Relaxed structures from a DFT study of the I2 stacking fault on (0001) in a random wurtzite Al0.917Y0.083N alloy

They can include metastable forms and reference structures, such as a clean host or a free molecule. Learned potentials proposed many of the starting structures, and made any amorphous part.

The alloy (Al66N72Y6), relaxed in r2SCAN:
144
Lattice="9.5096 -5.4904 0 0 10.9807 0 -1.5849 -0.9151 15.1778" pbc="T T T"
Al 3.094 0.016 0.196
Al 1.516 8.212 0.243
Al 4.779 -2.765 0.284
Al 7.964 -2.759 0.32
Al 6.379 -0.062 0.316
Al -0.014 -0.011 0.269
Al 1.517 2.746 0.257
Y 4.717 2.74 0.269
Al 7.965 2.711 0.265
Al 0.008 5.483 0.276
Al 6.365 5.533 0.329
Al 3.156 5.57 0.279
N 3.154 0.288 2.061
N 1.37 8.124 2.128
N 4.915 -2.885 2.159
N 8.005 -2.78 2.219
N 0.02 0.002 2.191
N 1.586 2.814 2.196
N 7.881 2.754 2.196
N -0.007 5.467 2.205
N 3.171 5.517 2.212
N 6.328 -0.015 2.344
N 6.381 5.46 2.25
N 4.747 2.85 2.461
Al 7.955 -4.597 2.836
Al 6.406 -1.969 2.798
Y 3.158 -1.784 2.801
Al 1.564 1.008 2.792
Al 4.677 1.025 2.845
Al 7.99 0.957 2.82
Al 0.006 3.664 2.815
Al 4.798 6.348 2.847
Al 1.563 6.386 2.811
Al -0.05 9.151 2.794
Al 3.133 3.728 2.901
Al 6.36 3.682 2.89
N 7.955 -4.633 4.746
N 6.344 -2.155 4.663
N 1.549 0.933 4.711
N 4.484 1.036 4.696
N 8.18 1.063 4.725
N -0.009 3.644 4.71
N 1.677 6.442 4.732
N 0.069 9.206 4.697
N 3.108 3.724 4.815
N 6.359 3.667 4.776
N 4.75 6.34 4.777
N 3.203 -1.811 4.998
Y 6.309 -0.039 5.182
Al 7.958 -2.826 5.333
Al 0.022 0.009 5.337
Al 1.562 2.74 5.345
Al 4.713 2.796 5.309
Al 8.002 2.86 5.314
Al 0.13 5.473 5.273
Al 4.764 -2.843 5.413
Al 3.083 0.052 5.432
Al 3.184 5.505 5.423
Al 6.363 5.485 5.363
Al 1.58 8.249 5.381
N 0.246 5.329 7.119
N 0.029 0.048 7.248
N 1.598 2.681 7.241
N 4.792 2.718 7.229
N 7.943 3.016 7.176
N 4.759 -2.775 7.311
N 7.945 -2.732 7.253
N 3.123 0.018 7.322
N 6.363 5.535 7.271
N 1.543 8.252 7.266
N 6.156 -0.111 7.358
N 3.23 5.488 7.419
Al 3.158 -1.83 7.833
Al 3.187 3.543 7.814
Al 0.065 3.612 7.845
Al 6.331 3.712 7.834
Al 1.575 6.432 7.808
Al 7.961 -4.555 7.851
Al 6.332 -1.874 7.906
Al 1.575 0.909 7.903
Al 4.699 0.894 7.92
Y 8.002 0.94 7.865
Al 4.852 6.44 7.916
Al 0.002 9.242 7.87
N 7.993 -4.549 9.749
N 3.167 3.332 9.682
N 1.262 6.552 9.659
N 3.14 -1.846 9.76
N 6.402 -1.807 9.795
N 1.556 0.857 9.803
N 4.748 0.853 9.832
N 6.32 3.636 9.756
N 0.022 3.674 9.783
N 4.997 6.536 9.833
N -0.064 9.185 9.78
N 7.864 0.932 10.04
Y 3.093 5.457 10.16
Al 6.476 5.467 10.345
Al 7.943 -2.747 10.391
Al 4.797 -2.627 10.361
Al -0.014 -0.01 10.38
Al 3.149 -0.018 10.397
Al 6.319 -0.022 10.439
Al 1.563 2.659 10.385
Al 4.766 2.661 10.394
Al 1.507 8.285 10.364
Al 7.901 2.767 10.459
Al -0.074 5.496 10.466
N 4.749 -2.455 12.235
N 6.587 5.332 12.213
N 7.92 -2.766 12.318
N 0.009 -0.042 12.263
N 3.14 0.047 12.319
N 6.347 0.004 12.326
N 1.553 2.715 12.3
N 4.743 2.744 12.329
N 2.925 5.41 12.319
N 1.576 8.244 12.298
N 7.942 2.719 12.351
N -0.034 5.463 12.353
Al 1.524 0.895 12.84
Y 4.789 6.418 12.822
Al 7.994 -4.614 12.901
Al 3.141 -1.759 12.908
Al 6.362 -1.775 12.931
Al 4.781 0.877 12.895
Al 7.909 0.898 12.887
Al -0.003 3.647 12.924
Al 6.376 3.605 12.924
Al 3.111 3.663 12.895
Al 1.501 6.417 12.942
Al -0.014 9.143 12.909
N 1.339 0.832 14.698
N 7.893 -4.597 14.828
N 4.936 0.769 14.798
N 7.922 0.879 14.809
N 0.012 3.666 14.849
N 3.176 3.903 14.791
N -0.041 9.116 14.835
N 6.367 -1.874 14.871
N 3.158 -1.824 14.865
N 6.324 3.642 14.853
N 1.554 6.471 14.867
N 4.805 -4.549 15.014

The alloy (Al66N72Y6), relaxed in r2SCAN:
144
Lattice="9.5096 -5.4904 0 0 10.9807 0 0 1.8301 15.1686" pbc="T T T"
Al 3.108 -0.03 0.241
Al 6.382 -0.042 0.215
Al 4.676 2.738 0.216
Al 4.717 -2.652 0.333
Al 7.978 -2.672 0.332
Al 1.579 2.734 0.281
Al 7.956 2.684 0.329
Al 0.021 5.472 0.266
Al 3.091 5.484 0.26
Y 6.282 5.473 0.294
Al 1.572 8.23 0.297
Al 0.041 10.954 0.266
N 6.54 -0.172 2.089
N 2.965 -0.111 2.129
N 4.742 3.012 2.084
N 1.614 2.747 2.199
N 0.074 5.445 2.179
N 9.47 5.502 2.198
N 3.172 5.554 2.201
N 1.565 8.217 2.221
N 7.997 -2.758 2.254
N 4.734 8.277 2.254
N 7.906 2.73 2.354
N 6.331 5.595 2.479
Al 6.394 -1.897 2.835
Al 7.997 0.766 2.779
Al 1.545 0.917 2.798
Y 4.782 0.928 2.784
Al 0.046 3.643 2.842
Al 3.156 3.745 2.801
Al 1.582 6.404 2.805
Al 3.134 9.136 2.834
Al 0.057 9.198 2.83
Al 6.259 3.769 2.859
Al 7.951 6.438 2.888
Al 4.711 6.478 2.913
N 7.923 0.577 4.645
N 1.654 0.97 4.7
N 3.133 3.68 4.716
N 6.071 3.785 4.706
N 1.567 6.387 4.704
N 3.253 9.191 4.747
N 0.247 9.302 4.735
N 6.334 -1.894 4.772
N 0.035 3.606 4.75
N 7.945 6.42 4.777
N 4.689 6.471 4.825
N 4.792 0.929 4.987
Y 7.889 2.695 5.17
Al 1.608 2.754 5.338
Al 0.029 5.408 5.335
Al 3.142 5.486 5.346
Al 6.299 5.546 5.312
Al 1.709 8.218 5.275
Al 0.075 11.1 5.32
Al 7.949 -2.745 5.364
Al 6.349 -0.103 5.417
Al 3.164 0.016 5.383
Al 4.668 2.794 5.425
Al 4.767 8.253 5.424
N 1.83 8.075 7.12
N 1.61 2.792 7.246
N 3.179 5.427 7.242
N 6.376 5.468 7.233
N 0.019 11.254 7.183
N 7.945 -2.697 7.276
N 3.127 0.016 7.269
N 6.342 -0.032 7.316
N 7.732 2.632 7.343
N 4.707 2.761 7.313
N 0.014 5.503 7.254
N 4.815 8.234 7.423
Al 4.74 0.918 7.83
Al 4.768 6.293 7.816
Al 1.645 6.359 7.842
Al 7.916 6.461 7.838
Al 3.161 9.173 7.813
Al 6.432 -1.797 7.927
Al 7.915 0.877 7.905
Al 1.589 1.01 7.875
Al 3.157 3.65 7.892
Al 6.281 3.64 7.911
Al 0.037 3.677 7.856
Y 0.068 9.17 7.852
N 4.744 6.079 9.686
N 2.855 9.289 9.668
N 4.721 0.908 9.75
N 1.531 0.956 9.787
N 7.987 0.956 9.794
N 3.14 3.593 9.783
N 6.332 3.606 9.824
N 0.073 3.68 9.758
N 1.597 6.422 9.771
N 7.912 6.385 9.761
N 6.577 -1.698 9.852
N 9.447 3.671 10.027
Y 4.676 8.192 10.197
Al 6.378 0.138 10.339
Al 8.065 -2.771 10.358
Al 3.1 0.045 10.36
Al 1.586 2.74 10.404
Al 4.733 2.737 10.391
Al 3.127 5.387 10.358
Al 6.353 5.412 10.389
Al 0.013 5.488 10.378
Al 9.502 5.504 10.441
Al 7.896 2.744 10.457
Al 1.504 8.239 10.466
N 8.178 -2.904 12.236
N 6.334 0.341 12.199
N 3.085 5.422 12.249
N 3.184 -0.013 12.29
N 9.488 -0.026 12.294
N 1.626 2.713 12.311
N 4.727 2.81 12.307
N 6.335 5.507 12.318
N 0.06 10.941 12.318
N 7.915 2.803 12.363
N 4.546 8.116 12.381
N 1.551 8.2 12.361
Y 6.385 -1.748 12.789
Al 1.597 0.894 12.901
Al 4.722 1.006 12.888
Al 7.957 0.998 12.891
Al 0.077 3.627 12.91
Al 3.147 3.647 12.905
Al 6.325 3.677 12.929
Al 9.508 3.657 12.922
Al 4.635 6.321 12.859
Al 8.013 6.321 12.892
Al 1.563 6.371 12.907
Al 3.102 9.14 12.957
N 4.492 6.286 14.714
N 9.508 -1.845 14.84
N 1.586 0.878 14.806
N 7.979 0.935 14.792
N 4.725 0.97 14.825
N 3.124 3.614 14.834
N 8.103 6.263 14.798
N 1.547 6.375 14.826
N 6.324 3.663 14.874
N 0.014 9.116 14.873
N 3.158 9.171 14.876
N 6.345 -1.558 14.98

The alloy (Al66N72Y6), relaxed in r2SCAN:
144
Lattice="9.5096 -5.4904 0 0 10.9807 0 1.5849 -0.9151 15.1728" pbc="T T T"
Al 6.262 0.008 0.19
Y 7.878 2.778 0.214
Al 9.524 -5.418 0.261
Al 8.002 -2.757 0.301
Al 3.149 -0.011 0.277
Al 1.606 2.727 0.269
Al 4.679 2.729 0.278
Al 0.045 5.445 0.327
Al 3.17 5.479 0.29
Al 1.608 8.217 0.286
Al 4.66 8.228 0.31
Al 6.305 5.572 0.357
N 6.316 0.255 2.063
N 8.171 -2.903 2.152
N 3.182 -0.002 2.196
N 1.661 2.701 2.178
N 4.754 2.794 2.21
N 3.157 5.461 2.215
N 9.548 5.463 2.199
N 4.505 8.128 2.186
N 1.531 8.251 2.208
N 9.504 -0.01 2.348
N 6.337 5.503 2.264
N 7.908 2.844 2.416
Al 9.608 -1.956 2.807
Y 6.36 -1.835 2.756
Al 1.609 0.892 2.819
Al 4.733 0.985 2.799
Al 7.842 1.022 2.827
Al 3.172 3.651 2.807
Al 7.984 6.34 2.844
Al 4.719 6.382 2.838
Al 1.649 6.454 2.828
Al 3.103 9.16 2.823
Al 6.3 3.708 2.908
Al 9.516 3.684 2.869
N 9.523 -2.143 4.668
N 3.224 -1.77 4.717
N 1.608 0.861 4.734
N 4.713 0.929 4.714
N 7.649 1.044 4.682
N 3.156 3.64 4.705
N 4.839 6.437 4.748
N 1.837 6.555 4.731
N 6.279 3.717 4.817
N 9.518 3.671 4.763
N 7.924 6.344 4.772
N 6.373 -1.816 4.964
Y 9.472 -0.029 5.183
Al 3.184 0.011 5.337
Al 1.617 2.665 5.338
Al 4.73 2.736 5.34
Al 7.879 2.795 5.315
Al 3.292 5.469 5.281
Al 1.651 8.352 5.319
Al 9.532 -5.494 5.363
Al 7.937 -2.838 5.402
Al 4.746 -2.729 5.372
Al 6.252 0.044 5.413
Al 6.355 5.502 5.414
N 3.409 5.328 7.127
N 3.194 0.048 7.244
N 4.768 2.683 7.234
N 7.96 2.719 7.233
N 1.599 8.504 7.181
N 9.533 -5.444 7.271
N 7.928 -2.771 7.298
N 6.294 0.012 7.31
N 1.603 2.759 7.255
N 4.711 8.249 7.263
N 9.327 -0.106 7.36
N 6.401 5.485 7.403
Al 6.327 -1.837 7.825
Al 3.236 3.608 7.845
Al 6.352 3.552 7.814
Al 9.5 3.714 7.836
Al 4.754 6.423 7.806
Al 8.01 -4.54 7.902
Al 9.498 -1.87 7.907
Al 3.171 -1.737 7.87
Al 1.625 0.939 7.851
Al 4.742 0.91 7.888
Al 7.867 0.893 7.917
Y 1.66 6.432 7.879
N 6.309 -1.86 9.748
N 1.671 0.951 9.746
N 6.334 3.344 9.682
N 4.45 6.536 9.659
N 8.158 -4.441 9.805
N 3.107 -1.793 9.791
N 9.569 -1.796 9.804
N 4.724 0.86 9.78
N 7.914 0.856 9.833
N 9.497 3.644 9.757
N 3.198 3.667 9.777
N 1.527 6.422 10.065
Y 6.278 5.453 10.218
Al 9.646 -5.486 10.312
Al 7.968 -2.637 10.361
Al 3.173 -0.003 10.398
Al 6.301 -0.032 10.359
Al 4.738 2.649 10.392
Al 7.938 2.672 10.378
Al 1.607 2.754 10.385
Al 4.676 8.272 10.358
Al 9.481 -0.011 10.463
Al 3.107 5.481 10.45
Al 1.564 8.262 10.471
N 9.777 -5.583 12.157
N 7.923 -2.474 12.237
N 6.275 0.003 12.249
N 3.22 -0.028 12.304
N 4.732 2.692 12.316
N 1.584 2.751 12.309
N 7.931 2.762 12.303
N 3.165 5.433 12.323
N 4.738 8.204 12.289
N 9.491 0.04 12.376
N 6.148 5.364 12.401
N 1.601 8.218 12.379
Al 7.843 0.897 12.832
Y 7.987 -4.561 12.905
Al 6.291 -1.786 12.876
Al 9.531 -1.761 12.93
Al 1.682 0.907 12.872
Al 4.75 0.889 12.911
Al 3.177 3.634 12.932
Al 9.552 3.693 12.858
Al 1.619 6.367 12.874
Al 4.685 6.375 12.945
Al 3.174 9.141 12.927
Al 6.301 3.595 12.953
N 7.668 0.826 14.694
N 9.472 3.97 14.746
N 6.283 -1.87 14.818
N 1.628 0.948 14.784
N 4.718 0.887 14.833
N 1.765 6.27 14.797
N 4.736 6.383 14.845
N 3.151 9.139 14.848
N 9.513 -1.825 14.876
N 3.193 3.621 14.867
N 6.346 3.65 14.881
N 7.901 -4.475 15.122

The alloy (Al66N72Y6), relaxed in r2SCAN:
144
Lattice="9.5096 -5.4904 0 0 10.9807 0 0 -1.8301 15.1668" pbc="T T T"
Al 3.125 -1.793 0.229
Al 4.707 0.856 0.243
Y 6.326 3.656 0.221
Al 0.056 9.177 0.248
Al 7.977 -4.544 0.315
Al 6.393 -1.775 0.289
Al 1.568 0.922 0.255
Al 7.958 0.859 0.258
Al 3.077 3.649 0.274
Al 0.001 3.67 0.273
Al 1.575 6.417 0.256
Al 4.678 6.377 0.256
N 2.981 -1.696 2.112
N 4.775 6.115 2.138
N 7.921 -4.639 2.209
N 6.578 -1.662 2.182
N 1.523 0.933 2.177
N 4.697 0.939 2.154
N 7.975 0.936 2.211
N 3.134 3.607 2.206
N 0.03 3.678 2.217
N 9.475 3.652 2.183
N 1.642 6.422 2.174
N 6.34 3.573 2.439
Al 9.502 -5.522 2.817
Y 4.779 -2.758 2.779
Al 7.993 -2.807 2.765
Al 3.098 0.054 2.787
Al 6.314 0.121 2.751
Al 1.564 2.722 2.805
Al 3.181 5.416 2.805
Al 0.083 5.53 2.791
Al 1.552 8.264 2.777
Al 4.71 2.731 2.883
Al 7.948 2.725 2.869
Al 6.352 5.396 2.889
N 7.92 -3.038 4.649
N 6.072 0.173 4.631
N 0.013 -0.063 4.74
N 3.118 0.022 4.711
N 1.565 2.716 4.709
N 3.256 5.517 4.734
N 0.245 5.623 4.723
N 1.653 8.282 4.692
N 7.942 2.729 4.773
N 4.687 2.787 4.816
N 6.333 5.442 4.815
N 4.792 -2.718 4.993
Y 7.865 -0.929 5.187
Al 1.597 -0.911 5.34
Al 0.013 1.751 5.334
Al 6.292 1.888 5.346
Al 1.709 4.548 5.281
Al 0.08 7.424 5.324
Al 6.352 -3.742 5.426
Al 4.673 -0.843 5.396
Al 3.136 1.821 5.359
Al 4.765 4.577 5.429
Al 7.942 4.556 5.377
Al 3.171 7.334 5.382
N 1.833 4.413 7.124
N 1.61 -0.869 7.245
N 0.02 7.588 7.19
N 6.344 -3.684 7.318
N 4.715 -0.887 7.301
N 0.012 1.844 7.254
N 3.181 1.768 7.255
N 6.375 1.806 7.254
N 7.948 4.613 7.284
N 3.129 7.336 7.269
N 7.729 -1.02 7.352
N 4.813 4.565 7.427
Al 4.744 -2.737 7.822
Al 4.767 2.631 7.838
Al 1.645 2.698 7.846
Al 3.163 5.514 7.814
Al 7.913 -2.784 7.907
Al 0.039 0.021 7.853
Al 3.16 -0.01 7.892
Al 6.278 -0.015 7.933
Al 7.918 2.795 7.854
Y 0.076 5.507 7.86
Al 6.431 5.525 7.91
Al 1.591 8.331 7.877
N 4.727 -2.756 9.75
N 0.081 0.034 9.749
N 4.754 2.424 9.713
N 2.854 5.636 9.667
N 7.986 -2.708 9.796
N 3.144 -0.058 9.786
N 6.331 -0.052 9.847
N 7.907 2.728 9.78
N 1.603 2.768 9.777
N 6.579 5.627 9.82
N 1.531 8.287 9.79
N 9.451 0.021 10.033
Y 4.685 4.55 10.191
Al 8.063 4.576 10.336
Al 6.382 -3.541 10.352
Al 1.586 -0.907 10.403
Al 4.725 -0.935 10.389
Al 7.906 -0.923 10.448
Al 3.133 1.736 10.375
Al 0.019 1.837 10.382
Al 6.354 1.753 10.429
Al 9.503 1.855 10.448
Al 3.099 7.372 10.362
Al 1.51 4.585 10.469
N 6.34 -3.375 12.225
N 8.187 4.466 12.192
N 9.502 -3.667 12.297
N 1.628 -0.92 12.309
N 4.711 -0.887 12.296
N 7.934 -0.885 12.339
N 3.096 1.78 12.275
N 0.056 7.305 12.329
N 3.172 7.317 12.293
N 6.34 1.837 12.398
N 4.535 4.482 12.363
N 1.549 4.553 12.363
Al 4.731 -2.689 12.899
Al 7.954 -2.678 12.899
Al 6.326 -0.072 12.895
Al 0.081 -0.006 12.905
Al 3.158 -0.003 12.911
Al 9.5 0.009 12.904
Al 1.563 2.733 12.925
Al 4.625 2.705 12.886
Al 8.036 2.743 12.883
Y 6.384 5.512 12.862
Al 1.599 8.25 12.901
Al 3.091 5.493 12.951
N 4.494 2.812 14.739
N 4.744 -2.794 14.831
N 7.966 -2.771 14.801
N 1.6 -2.71 14.792
N 6.331 -0.273 14.769
N 0.012 0.043 14.829
N 3.152 -0.002 14.823
N 9.499 0.019 14.834
N 1.534 2.756 14.839
N 8.135 2.886 14.75
N 3.131 5.537 14.86
N 6.322 5.501 15.074

The alloy (Al66N72Y6), relaxed in r2SCAN:
144
Lattice="9.5096 -5.4904 0 0 10.9807 0 1.5849 0.9151 15.1675" pbc="T T T"
Y 6.324 3.674 0.133
Al 4.678 0.88 0.207
Al 7.992 0.879 0.21
Al 7.992 -4.558 0.327
Al 6.342 -1.891 0.287
Al 9.486 -1.855 0.256
Al 1.582 0.922 0.258
Al 3.049 3.675 0.27
Al 1.563 6.424 0.269
Al 4.669 6.428 0.305
Al 0.101 9.171 0.26
Al 3.195 9.161 0.272
N 4.536 1.066 2.088
N 8.153 1.051 2.122
N 6.364 -2.035 2.17
N 9.485 -1.886 2.165
N 1.537 0.913 2.183
N 3.087 3.686 2.192
N 9.564 3.679 2.213
N 7.935 6.345 2.242
N 1.611 6.429 2.212
N 4.715 6.376 2.235
N 3.233 9.182 2.186
N 6.283 3.691 2.339
Al 9.572 -0.067 2.741
Al 7.937 -2.826 2.836
Al 3.123 0.041 2.776
Y 6.337 0.051 2.81
Al 1.553 2.721 2.808
Al 4.66 2.807 2.821
Al 7.923 2.838 2.782
Al 3.145 5.48 2.811
Al 9.513 5.481 2.824
Al 4.775 8.192 2.818
Al 1.673 8.278 2.792
Al 6.312 5.51 2.873
N 9.504 -0.305 4.629
N 3.234 0.051 4.691
N 1.592 2.678 4.734
N 4.701 2.756 4.74
N 7.696 2.876 4.67
N 3.153 5.461 4.715
N 9.505 5.48 4.735
N 4.846 8.266 4.745
N 1.837 8.371 4.719
N 7.92 -2.807 4.777
N 6.301 5.545 4.808
N 6.375 0.026 5.02
Y 9.485 1.79 5.221
Al 3.175 1.834 5.348
Al 1.6 4.489 5.328
Al 7.886 4.616 5.347
Al 3.299 7.297 5.282
Al 1.653 10.173 5.306
Al 9.52 -3.683 5.364
Al 7.938 -1.009 5.411
Al 4.75 -0.899 5.388
Al 6.268 1.898 5.422
Al 4.736 4.569 5.351
Al 6.359 7.327 5.428
N 3.412 7.159 7.125
N 1.595 4.588 7.25
N 1.597 10.341 7.173
N 9.53 -3.624 7.277
N 4.708 -0.898 7.272
N 7.935 -0.944 7.31
N 3.191 1.88 7.251
N 6.304 1.86 7.321
N 4.772 4.518 7.251
N 7.963 4.548 7.255
N 9.328 1.727 7.382
N 6.399 7.313 7.427
Al 6.331 0.005 7.817
Al 3.229 5.442 7.842
Al 6.357 5.375 7.838
Al 4.746 8.26 7.808
Al 8.018 -2.711 7.913
Al 9.501 -0.044 7.915
Al 3.17 0.098 7.872
Al 4.744 2.739 7.895
Al 7.869 2.731 7.947
Al 1.62 2.766 7.852
Al 9.501 5.54 7.854
Y 1.671 8.267 7.877
N 6.312 -0.015 9.748
N 1.665 2.778 9.748
N 6.341 5.166 9.715
N 4.43 8.381 9.659
N 8.164 -2.614 9.825
N 3.114 0.048 9.783
N 9.57 0.032 9.802
N 4.726 2.689 9.79
N 3.185 5.509 9.775
N 9.492 5.467 9.781
N 7.917 2.695 9.865
N 1.524 8.257 10.05
Y 6.26 7.294 10.177
Al 9.652 -3.667 10.332
Al 4.682 -0.865 10.359
Al 7.965 -0.798 10.354
Al 3.169 1.832 10.403
Al 6.307 1.808 10.389
Al 4.717 4.484 10.378
Al 7.938 4.502 10.445
Al 1.601 4.579 10.389
Al 9.492 1.816 10.457
Al 3.096 7.325 10.468
Al 1.582 10.094 10.456
N 9.783 -3.782 12.184
N 7.921 -0.635 12.224
N 4.762 -0.923 12.289
N 3.215 1.813 12.308
N 6.292 1.857 12.296
N 4.674 4.534 12.278
N 1.567 4.563 12.308
N 6.102 7.227 12.343
N 1.66 10.055 12.334
N 9.521 1.85 12.352
N 7.923 4.59 12.431
N 3.136 7.293 12.355
Y 7.966 -2.747 12.819
Al 3.208 0.008 12.926
Al 6.318 0.052 12.897
Al 9.521 0.053 12.921
Al 1.669 2.726 12.904
Al 4.736 2.75 12.897
Al 7.909 2.664 12.893
Al 3.133 5.482 12.928
Al 6.186 5.473 12.907
Al 9.648 5.49 12.897
Al 1.588 8.247 12.887
Al 4.671 8.237 12.954
N 9.505 -0.052 14.84
N 3.245 0.022 14.836
N 6.345 -0.047 14.824
N 7.916 2.465 14.77
N 1.605 2.762 14.818
N 4.719 2.772 14.794
N 3.084 5.511 14.84
N 6.052 5.601 14.776
N 9.769 5.618 14.769
N 1.599 8.268 14.8
N 4.706 8.281 14.862
N 7.922 8.155 15.006

The alloy (Al66N72Y6), relaxed in r2SCAN:
144
Lattice="9.5096 -5.4904 0 0 10.9807 0 -1.5849 0.9151 15.1667" pbc="T T T"
Al 1.544 0.95 0.209
Al 4.781 0.875 0.212
Al 7.947 0.859 0.249
Y 6.36 3.646 0.238
Al 3.183 9.089 0.236
Al 7.973 -4.533 0.322
Al 6.321 -1.849 0.305
Al 9.471 -1.833 0.259
Al 3.065 3.667 0.257
Al 1.551 6.389 0.264
Al 4.671 6.409 0.308
Al 0.098 9.174 0.251
N 1.375 1.054 2.091
N 4.967 1.064 2.12
N 3.207 8.905 2.124
N 6.319 -1.854 2.199
N 7.959 0.948 2.206
N -0.073 3.685 2.183
N 3.099 3.676 2.167
N 4.739 6.323 2.239
N 1.558 6.364 2.195
N 7.888 6.395 2.236
N 0.073 9.175 2.179
N 6.387 3.656 2.489
Al 7.898 -2.755 2.823
Al -0.034 0.033 2.792
Y 3.167 0.008 2.797
Al 6.402 -0.04 2.753
Al 1.495 2.798 2.789
Al 4.695 2.837 2.802
Al -0.014 5.48 2.798
Al 3.132 5.483 2.835
Al 4.773 8.143 2.827
Al 1.619 8.171 2.796
Al 8.043 2.786 2.859
Al 6.332 5.497 2.895
N 6.334 -0.263 4.644
N 7.93 -2.789 4.745
N 0.066 0.055 4.701
N 1.523 2.763 4.711
N 4.448 2.897 4.67
N -0.009 5.469 4.704
N 1.688 8.264 4.726
N 8.211 2.883 4.781
N 3.119 5.54 4.776
N 6.326 5.512 4.791
N 4.755 8.187 4.769
N 3.196 0.024 5.006
Y 6.287 1.85 5.177
Al 7.94 -0.974 5.332
Al 0.002 1.845 5.345
Al 1.562 4.568 5.342
Al 7.996 4.697 5.326
Al 0.152 7.291 5.298
Al 6.351 -3.656 5.385
Al 4.768 -0.992 5.409
Al 1.578 -0.905 5.389
Al 3.067 1.89 5.422
Al 4.695 4.628 5.352
Al 3.195 7.326 5.411
N 0.265 7.151 7.137
N 0.022 1.883 7.25
N 1.604 4.513 7.242
N 7.939 4.857 7.19
N 6.362 -3.611 7.289
N 4.76 -0.941 7.305
N 7.94 -0.893 7.252
N 6.145 1.732 7.342
N 3.122 1.853 7.32
N 4.786 4.551 7.255
N 1.538 10.078 7.274
N 3.237 7.311 7.415
Al 3.157 0.003 7.821
Y 8.009 2.768 7.839
Al 0.068 5.439 7.848
Al 3.182 5.377 7.838
Al 1.587 8.257 7.818
Al 4.846 -2.705 7.914
Al 7.963 -2.717 7.856
Al 6.327 -0.033 7.895
Al 0.003 0.1 7.88
Al 1.572 2.74 7.899
Al 4.692 2.729 7.934
Al 6.329 5.546 7.852
N 3.142 -0.015 9.748
N 3.168 5.164 9.71
N 1.275 8.378 9.669
N 8.008 -2.712 9.753
N 4.994 -2.609 9.822
N 6.399 0.037 9.784
N -0.051 0.051 9.794
N 1.556 2.689 9.794
N 0.022 5.506 9.779
N 6.324 5.471 9.776
N 4.749 2.694 9.85
N 7.869 2.77 10.017
Y 3.102 7.288 10.188
Al 6.479 -3.665 10.329
Al 1.516 -0.867 10.363
Al 7.939 -0.906 10.378
Al 4.798 -0.796 10.35
Al 0.002 1.835 10.413
Al 3.14 1.809 10.384
Al 6.329 1.819 10.437
Al 1.552 4.481 10.389
Al 4.772 4.503 10.427
Al 7.921 4.599 10.451
Al -0.077 7.327 10.457
N 6.604 -3.783 12.181
N 4.749 -0.635 12.221
N 7.902 -0.921 12.292
N 0.048 1.817 12.326
N 3.129 1.857 12.29
N 6.358 1.85 12.327
N 1.518 4.524 12.296
N 7.994 4.557 12.341
N -0.044 7.288 12.346
N 1.593 10.05 12.293
N 4.762 4.592 12.399
N 2.947 7.21 12.351
Y 4.796 -2.738 12.84
Al 7.996 -2.752 12.883
Al 0.037 0.002 12.923
Al 3.145 0.054 12.894
Al 6.349 0.062 12.912
Al 1.584 2.738 12.918
Al 4.754 2.683 12.861
Al 7.918 2.746 12.903
Al -0.036 5.473 12.915
Al 3.049 5.454 12.918
Al 6.464 5.487 12.895
Al 1.5 8.212 12.934
N 4.779 2.494 14.711
N 7.911 -2.699 14.784
N 0.076 0.019 14.839
N 3.154 -0.045 14.827
N 6.322 -0.044 14.83
N 1.591 2.741 14.839
N 7.912 2.757 14.835
N -0.079 5.486 14.823
N 2.935 5.568 14.792
N 6.581 5.629 14.773
N 1.526 8.223 14.826
N 4.732 8.197 15.036
